Relaxed crystal structures

SiTeS (Cc), relaxed in r2SCAN+rVV10:
{"group": "Cc", "cell": {"a": 8.314, "b": 8.794, "c": 6.447, "beta": 134.82}, "sites": [["Si", "4a", 0, 0.1391, 0], ["Te", "4a", 0.8702, 0.1151, 0.253], ["S", "4a", 0.3556, 0.1521, 0.2527]]}

SiTe2 (I-43m), relaxed in r2SCAN+rVV10:
{"group": "I-43m", "cell": {"a": 11.448}, "sites": [["Si", "12d", 0.25, 0.5, 0], ["Te", "24g", 0.134, 0.134, 0.3694]]}

SiTe2 (I-43m), relaxed in r2SCAN:
{"group": "I-43m", "cell": {"a": 11.59}, "sites": [["Si", "12d", 0.25, 0.5, 0], ["Te", "24g", 0.1356, 0.1356, 0.3735]]}

SiTeSe (Cc), relaxed in r2SCAN+rVV10:
{"group": "Cc", "cell": {"a": 8.549, "b": 8.733, "c": 6.537, "beta": 133.42}, "sites": [["Si", "4a", 0, 0.1344, 0], ["Te", "4a", 0.8722, 0.1188, 0.2503], ["Se", "4a", 0.3615, 0.1391, 0.2521]]}

SiTe2 (I41/acd), relaxed in r2SCAN+rVV10:
{"group": "I4_1/acd", "origin": 2, "cell": {"a": 12.541, "c": 20.768}, "sites": [["Si", "32g", 0.0917, 0.1261, 0.3103], ["Te", "16d", 0, 0.25, 0.232], ["Te", "16e", 0.2119, 0, 0.25], ["Te", "32g", 0.2369, 0.2181, 0.374]]}

Si2Te2SeS (C2), relaxed in r2SCAN+rVV10:
{"group": "C2", "cell": {"a": 8.615, "b": 9.453, "c": 8.557, "beta": 88.91}, "sites": [["Si", "2a", 0, 0.958, 0], ["Si", "2b", 0, 0.4979, 0.5], ["Si", "4c", 0.735, 0.2235, 0.2475], ["Te", "4c", 0.9921, 0.1014, 0.246], ["Te", "4c", 0.7477, 0.3646, 0.4961], ["S", "4c", 0.5178, 0.1089, 0.2785], ["Se", "4c", 0.728, 0.3334, 0.0091]]}
